Relaxed structures from a DFT study of gaseous Fe(acac); name: (acetylacetonato)iron

They can include metastable forms and fragments. An ion may have rearranged or come apart. Learned potentials proposed many of the starting structures.

The neutral form of Fe(acac) (5 C, 1 Fe, 7 H and 2 O atoms, sextet), relaxed in ωB97X-D3(BJ):
15
pbc="F F F"
Fe -2.275 1.799 -0.74
C -0.838 -0.956 2.229
C -0.83 -0.14 0.961
O -1.863 0.583 0.767
C 0.269 -0.213 0.087
C 0.361 0.513 -1.113
C 1.581 0.369 -1.987
O -0.533 1.314 -1.546
H -0.942 -0.276 3.088
H 0.069 -1.563 2.346
H -1.723 -1.612 2.225
H 1.097 -0.869 0.356
H 2.044 1.359 -2.118
H 1.265 0.024 -2.984
H 2.318 -0.331 -1.572

The cation of Fe(acac) (5 C, 1 Fe, 7 H and 2 O atoms, charge +1, quintet), relaxed in ωB97X-D3(BJ):
15
pbc="F F F"
Fe -2.125 1.674 -0.689
C -0.841 -0.955 2.227
C -0.842 -0.143 0.972
O -1.908 0.585 0.795
C 0.24 -0.188 0.078
C 0.363 0.521 -1.127
C 1.575 0.376 -1.989
O -0.539 1.34 -1.589
H -0.947 -0.277 3.089
H 0.071 -1.553 2.336
H -1.722 -1.615 2.225
H 1.07 -0.841 0.348
H 2.034 1.368 -2.126
H 1.263 0.025 -2.986
H 2.309 -0.318 -1.564

The anion of Fe(acac) (5 C, 1 Fe, 7 H and 2 O atoms, charge -1, quintet), relaxed in ωB97X-D3(BJ):
15
pbc="F F F"
Fe 2.93 -1.11 0.375
C -0.954 -0.282 2.37
C 0.059 -0.34 1.235
O 1.189 -0.808 1.531
C -0.329 0.124 -0.042
C 0.538 0.113 -1.158
C 0.017 0.638 -2.49
O 1.727 -0.298 -1.157
H -1.922 0.136 2.057
H -1.106 -1.299 2.765
H -0.539 0.329 3.187
H -1.343 0.507 -0.172
H 0.662 1.467 -2.823
H 0.096 -0.162 -3.243
H -1.025 0.985 -2.434
